Relaxed structures: Pm-3m KZnF3(110) on Pnma La2TiO5(001)

2 cells of KZnF3(110) on 1 of La2TiO5(001), with [001] along [010]; the film is strained by −2.9% and −3.6% in the plane and +3.2% along its normal. The learned potential PET-MAD placed the film on the substrate, for up to three pairs of terminations. DFT then relaxed up to 6 Å on each side of the interface, with the rest of the substrate held and the rest of the film rigid, and the same atoms of each slab alone.

The interface (42 F, 14 K, 16 La, 40 O, 8 Ti and 14 Zn atoms), relaxed in r2SCAN+rVV10:
134
Lattice="3.9194 0 0 0 10.9959 0 0 0 56" pbc="T T F"
O 2.942 2.511 6.736
La 0.976 3.834 6.961
O 2.947 8.784 7.304
O 2.945 5.235 7.6
Ti 0.974 8.959 7.731
O 0.979 10.551 8.438
La 2.939 1.129 8.641
O 0.978 2.503 8.867
O 0.983 7.912 9.166
La 2.944 6.413 9.468
O 0.984 5.174 10.254
Ti 0.994 3.421 10.538
O 2.937 2.94 10.554
O 2.939 10.926 10.805
La 0.98 9.537 11.228
O 2.94 8.006 11.543
O 0.98 3.003 12.326
La 2.939 1.494 12.632
O 0.98 0.092 13.099
Ti 2.939 7.625 13.391
O 0.98 8.112 13.352
O 2.939 5.906 13.87
La 0.98 4.445 14.377
O 2.939 3.089 14.54
O 2.939 8.587 15.021
La 0.98 9.943 15.183
O 2.939 0.408 15.691
Ti 2.939 2.127 16.17
O 0.98 2.614 16.208
O 0.98 5.59 16.461
La 2.939 6.992 16.929
O 0.98 8.501 17.234
O 2.939 2.495 18.015
La 0.98 4.004 18.321
O 2.939 5.406 18.788
O 2.939 8.382 19.041
Ti 0.98 8.868 19.08
O 0.98 10.588 19.559
La 2.939 1.053 20.066
O 0.98 2.409 20.229
O 0.98 7.906 20.71
La 2.939 6.551 20.872
O 0.98 5.09 21.38
O 2.939 2.884 21.897
Ti 0.98 3.371 21.859
O 2.939 10.904 22.15
La 0.98 9.502 22.618
O 2.939 7.993 22.923
O 0.982 2.877 23.682
La 2.942 1.381 24.091
O 0.982 0.019 24.53
O 2.966 5.826 24.74
Ti 3.01 7.611 24.703
O 0.972 8.091 24.698
La 1.002 4.582 25.417
O 2.955 3.171 26.116
O 2.936 8.55 26.427
La 0.981 9.869 26.767
O 2.946 0.573 26.863
O 0.978 6.019 27.028
Ti 2.953 2.162 27.596
O 0.991 2.474 28.093
La 2.938 6.807 28.068
O 0.981 8.294 28.752
F 0.989 0.025 29.109
F 0.993 5.57 29.56
F 2.951 2.055 29.82
Zn 0.991 1.737 30.091
K 2.949 9.98 30.432
Zn 0.986 7.406 30.486
F 2.946 7.222 30.671
K 2.952 4.557 30.807
F 0.992 3.132 31.736
F 0.991 0.545 31.799
F 0.989 8.761 31.953
F 0.989 6.05 32.139
K 2.952 1.82 33.351
F 2.951 4.466 33.421
Zn 0.992 4.563 33.39
Zn 0.991 10.14 33.354
F 2.951 10.154 33.366
K 2.949 7.361 33.452
F 0.992 0.472 34.849
F 0.992 3.221 34.849
F 0.992 5.97 34.849
F 0.992 8.719 34.849
Zn 0.992 1.846 36.321
F 2.952 1.846 36.321
K 2.952 4.595 36.321
Zn 0.992 7.344 36.321
F 2.952 7.344 36.321
K 2.952 10.093 36.321
F 0.992 0.472 37.793
F 0.992 3.221 37.793
F 0.992 5.97 37.793
F 0.992 8.719 37.793
K 2.952 1.846 39.265
Zn 0.992 4.595 39.265
F 2.952 4.595 39.265
K 2.952 7.344 39.265
Zn 0.992 10.093 39.265
F 2.952 10.093 39.265
F 0.992 0.472 40.737
F 0.992 3.221 40.737
F 0.992 5.97 40.737
F 0.992 8.719 40.737
Zn 0.992 1.846 42.209
F 2.952 1.846 42.209
K 2.952 4.595 42.209
Zn 0.992 7.344 42.209
F 2.952 7.344 42.209
K 2.952 10.093 42.209
F 0.992 0.472 43.681
F 0.992 3.221 43.681
F 0.992 5.97 43.681
F 0.992 8.719 43.681
K 2.952 1.877 45.13
K 2.952 7.375 45.13
Zn 0.991 4.593 45.155
F 2.95 4.582 45.153
Zn 0.991 10.091 45.155
F 2.95 10.08 45.153
F 0.991 0.598 46.475
F 0.991 6.096 46.475
F 0.99 3.315 46.738
F 0.99 8.813 46.738
Zn 0.992 1.815 48.059
K 2.949 4.756 48.115
Zn 0.992 7.312 48.059
K 2.949 10.254 48.115
F 2.951 2.155 48.171
F 2.951 7.653 48.171
F 0.989 0.39 49.272
F 0.989 5.888 49.272

The strained slab of Pm-3m KZnF3(110) alone (42 F, 14 K and 14 Zn atoms), relaxed in r2SCAN+rVV10:
70
Lattice="3.9194 0 0 0 10.9959 0 0 0 33.6" pbc="T T F"
F 0.996 0.398 6.807
F 0.995 5.909 6.802
F 2.955 2.145 7.899
K 2.955 4.749 7.915
F 2.954 7.64 7.907
K 2.955 10.236 7.912
Zn 0.996 1.816 8.023
Zn 0.995 7.318 8.027
F 0.996 3.344 9.309
F 0.996 8.842 9.312
F 0.996 0.617 9.613
F 0.996 6.113 9.615
Zn 0.996 4.596 10.909
F 2.956 4.578 10.922
Zn 0.996 10.096 10.91
F 2.956 10.076 10.922
K 2.956 1.876 10.956
K 2.956 7.374 10.96
F 0.997 0.475 12.389
F 0.997 3.224 12.389
F 0.997 5.973 12.389
F 0.997 8.722 12.389
Zn 0.997 1.85 13.861
F 2.956 1.85 13.861
K 2.956 4.599 13.861
Zn 0.997 7.348 13.861
F 2.956 7.348 13.861
K 2.956 10.097 13.861
F 0.997 0.475 15.333
F 0.997 3.224 15.333
F 0.997 5.973 15.333
F 0.997 8.722 15.333
K 2.956 1.85 16.805
Zn 0.997 4.599 16.805
F 2.956 4.599 16.805
K 2.956 7.348 16.805
Zn 0.997 10.097 16.805
F 2.956 10.097 16.805
F 0.997 0.475 18.277
F 0.997 3.224 18.277
F 0.997 5.973 18.277
F 0.997 8.722 18.277
Zn 0.997 1.85 19.749
F 2.956 1.85 19.749
K 2.956 4.599 19.749
Zn 0.997 7.348 19.749
F 2.956 7.348 19.749
K 2.956 10.097 19.749
F 0.997 0.475 21.221
F 0.997 3.224 21.221
F 0.997 5.973 21.221
F 0.997 8.722 21.221
K 2.957 1.88 22.67
Zn 0.996 4.597 22.695
F 2.955 4.586 22.693
K 2.957 7.378 22.67
Zn 0.996 10.095 22.695
F 2.955 10.084 22.693
F 0.996 0.602 24.015
F 0.996 6.1 24.015
F 0.994 3.318 24.278
F 0.994 8.816 24.278
Zn 0.996 1.818 25.599
Zn 0.996 7.316 25.599
F 2.956 2.159 25.711
K 2.954 4.759 25.655
F 2.956 7.656 25.711
K 2.954 10.257 25.655
F 0.994 0.393 26.812
F 0.994 5.891 26.812

The interface (42 F, 14 K, 16 La, 40 O, 8 Ti and 14 Zn atoms), relaxed in r2SCAN+rVV10:
134
Lattice="3.9194 0 0 0 10.9959 0 0 0 57.6" pbc="T T F"
La 2.944 6.976 6.582
O 0.983 8.088 6.67
O 2.899 5.631 8.154
O 2.946 8.518 8.362
Ti 0.978 8.883 8.488
O 0.982 10.592 8.922
La 2.939 1.161 9.511
O 0.978 2.38 9.689
O 0.983 7.931 10.061
La 2.94 6.422 10.278
O 0.98 5.184 11.059
O 2.939 2.945 11.302
Ti 0.984 3.417 11.254
O 2.939 10.953 11.481
La 0.98 9.495 11.989
O 2.94 8.036 12.312
O 0.98 3.003 13.078
La 2.939 1.494 13.383
O 0.98 0.092 13.851
Ti 2.939 7.625 14.142
O 0.98 8.112 14.104
O 2.939 5.906 14.621
La 0.98 4.445 15.129
O 2.939 3.089 15.291
O 2.939 8.587 15.772
La 0.98 9.943 15.934
O 2.939 0.408 16.442
Ti 2.939 2.127 16.921
O 0.98 2.614 16.959
O 0.98 5.59 17.213
La 2.939 6.992 17.68
O 0.98 8.501 17.985
O 2.939 2.495 18.767
La 0.98 4.004 19.072
O 2.939 5.406 19.539
O 2.939 8.382 19.793
Ti 0.98 8.868 19.831
O 0.98 10.588 20.31
La 2.939 1.053 20.818
O 0.98 2.409 20.98
O 0.98 7.906 21.461
La 2.939 6.551 21.623
O 0.98 5.09 22.131
O 2.939 2.884 22.648
Ti 0.98 3.371 22.61
O 2.939 10.904 22.902
La 0.98 9.502 23.369
O 2.939 7.993 23.675
O 0.98 2.906 24.442
La 2.94 1.455 24.819
O 0.98 0.028 25.265
O 2.94 5.795 25.538
Ti 2.941 7.582 25.485
O 0.98 8.032 25.455
La 0.98 4.601 26.243
O 2.94 3.087 26.805
O 2.94 8.62 27.069
La 0.981 9.824 27.254
O 2.943 0.435 27.731
O 0.955 5.548 28.233
Ti 2.948 2.09 28.341
O 0.982 2.375 28.556
La 0.984 4.361 29.913
O 2.944 2.857 30.336
F 2.944 10.345 30.862
F 2.944 5.422 31.213
K 0.985 0.873 31.557
Zn 2.944 3.465 32.25
F 0.984 8.813 32.187
Zn 2.944 9.157 32.322
F 0.985 3.636 32.471
K 0.984 6.309 32.7
F 2.944 2.024 33.582
F 2.944 7.671 33.733
F 2.944 4.818 33.9
F 2.944 10.339 33.865
Zn 2.944 0.813 35.204
F 0.984 0.836 35.296
K 0.984 3.508 35.252
F 0.983 6.341 35.292
Zn 2.943 6.294 35.272
K 0.984 9.089 35.279
F 2.944 2.179 36.711
F 2.944 4.928 36.711
F 2.944 7.676 36.711
F 2.944 10.425 36.711
K 0.984 0.804 38.183
F 0.984 3.553 38.183
Zn 2.944 3.553 38.183
K 0.984 6.302 38.183
F 0.984 9.051 38.183
Zn 2.944 9.051 38.183
F 2.944 2.179 39.655
F 2.944 4.928 39.655
F 2.944 7.676 39.655
F 2.944 10.425 39.655
F 0.984 0.804 41.127
Zn 2.944 0.804 41.127
K 0.984 3.553 41.127
F 0.984 6.302 41.127
Zn 2.944 6.302 41.127
K 0.984 9.051 41.127
F 2.944 2.179 42.599
F 2.944 4.928 42.599
F 2.944 7.676 42.599
F 2.944 10.425 42.599
K 0.984 0.804 44.071
F 0.984 3.553 44.071
Zn 2.944 3.553 44.071
K 0.984 6.302 44.071
F 0.984 9.051 44.071
Zn 2.944 9.051 44.071
F 2.944 2.179 45.543
F 2.944 4.928 45.543
F 2.944 7.676 45.543
F 2.944 10.425 45.543
F 0.983 0.817 47.015
Zn 2.943 0.806 47.017
K 0.985 3.523 46.992
F 0.983 6.315 47.015
Zn 2.943 6.304 47.017
K 0.985 9.021 46.992
F 2.943 4.801 48.337
F 2.943 10.299 48.337
F 2.942 2.084 48.6
F 2.942 7.582 48.6
Zn 2.944 3.585 49.922
Zn 2.944 9.083 49.922
K 0.982 0.644 49.977
F 0.984 3.244 50.033
K 0.982 6.141 49.977
F 0.984 8.742 50.033
F 2.942 5.009 51.134
F 2.942 10.507 51.134

The interface (42 F, 14 K, 16 La, 40 O, 8 Ti and 14 Zn atoms), relaxed in r2SCAN+rVV10:
134
Lattice="3.9194 0 0 0 10.9959 0 0 0 60.48" pbc="T T F"
La 2.939 7.465 7.042
O 0.976 6.422 7.383
O 0.981 9.132 7.545
O 2.94 8.225 9.272
Ti 0.977 8.872 9.309
O 0.979 10.458 10.136
La 2.939 1.049 10.35
O 0.979 2.314 10.459
O 0.981 7.804 10.989
La 2.941 6.545 11.165
O 0.983 5.094 11.722
Ti 0.985 3.352 12.024
O 2.938 2.851 12.092
O 2.939 10.923 12.35
La 0.98 9.512 12.747
O 2.939 7.957 13.088
O 0.98 3.003 13.883
La 2.939 1.494 14.189
O 0.98 0.092 14.656
Ti 2.939 7.625 14.948
O 0.98 8.112 14.909
O 2.939 5.906 15.426
La 0.98 4.445 15.934
O 2.939 3.089 16.096
O 2.939 8.587 16.578
La 0.98 9.943 16.74
O 2.939 0.408 17.248
Ti 2.939 2.127 17.726
O 0.98 2.614 17.765
O 0.98 5.59 18.018
La 2.939 6.992 18.486
O 0.98 8.501 18.791
O 2.939 2.495 19.572
La 0.98 4.004 19.878
O 2.939 5.406 20.345
O 2.939 8.382 20.598
Ti 0.98 8.868 20.637
O 0.98 10.588 21.115
La 2.939 1.053 21.623
O 0.98 2.409 21.785
O 0.98 7.906 22.267
La 2.939 6.551 22.429
O 0.98 5.09 22.937
Ti 0.98 3.371 23.415
O 2.939 2.884 23.454
O 2.939 10.904 23.707
La 0.98 9.502 24.175
O 2.939 7.993 24.48
O 0.975 3.042 25.284
La 2.938 1.482 25.608
O 0.985 0.078 25.979
O 0.983 8.128 26.29
Ti 2.933 7.65 26.352
O 2.925 5.912 26.743
La 0.959 4.439 27.2
O 2.912 3.222 27.41
O 2.947 8.701 27.913
La 0.99 9.968 27.98
O 2.966 0.577 28.11
Ti 2.976 2.116 29.036
O 0.938 2.773 29.221
O 2.895 1.574 30.732
La 0.939 2.408 31.982
O 2.791 3.527 32.797
F 2.498 6.856 33.271
F 2.371 0.857 33.364
K 0.538 5.471 34.254
F 0.683 2.537 34.626
Zn 2.649 2.709 34.569
F 0.552 8.404 34.563
Zn 2.511 8.09 34.669
K 0.523 10.929 34.867
F 2.593 4.108 35.993
F 2.511 9.563 36.039
F 2.594 1.376 36.171
F 2.55 6.85 36.187
Zn 2.563 5.39 37.54
K 0.618 2.69 37.559
F 0.604 5.386 37.592
K 0.591 8.134 37.604
F 0.593 10.882 37.575
Zn 2.552 10.917 37.568
F 2.558 1.279 39.025
F 2.558 4.028 39.025
F 2.558 6.777 39.025
F 2.558 9.526 39.025
F 0.599 2.653 40.497
Zn 2.558 2.653 40.497
K 0.599 5.402 40.497
F 0.599 8.151 40.497
Zn 2.558 8.151 40.497
K 0.599 10.9 40.497
F 2.558 1.279 41.969
F 2.558 4.028 41.969
F 2.558 6.777 41.969
F 2.558 9.526 41.969
K 0.599 2.653 43.441
F 0.599 5.402 43.441
Zn 2.558 5.402 43.441
K 0.599 8.151 43.441
F 0.599 10.9 43.441
Zn 2.558 10.9 43.441
F 2.558 1.279 44.913
F 2.558 4.028 44.913
F 2.558 6.777 44.913
F 2.558 9.526 44.913
F 0.599 2.653 46.385
Zn 2.558 2.653 46.385
K 0.599 5.402 46.385
F 0.599 8.151 46.385
Zn 2.558 8.151 46.385
K 0.599 10.9 46.385
F 2.558 1.279 47.857
F 2.558 4.028 47.857
F 2.558 6.777 47.857
F 2.558 9.526 47.857
K 0.6 2.684 49.307
F 0.598 5.389 49.329
Zn 2.558 5.4 49.331
K 0.6 8.182 49.307
F 0.598 10.887 49.329
Zn 2.558 10.898 49.331
F 2.558 1.405 50.651
F 2.558 6.903 50.651
F 2.556 4.122 50.914
F 2.556 9.62 50.914
Zn 2.558 2.621 52.236
Zn 2.558 8.12 52.236
K 0.596 0.065 52.291
F 0.598 2.962 52.347
K 0.596 5.563 52.291
F 0.598 8.46 52.347
F 2.556 1.197 53.448
F 2.556 6.695 53.448
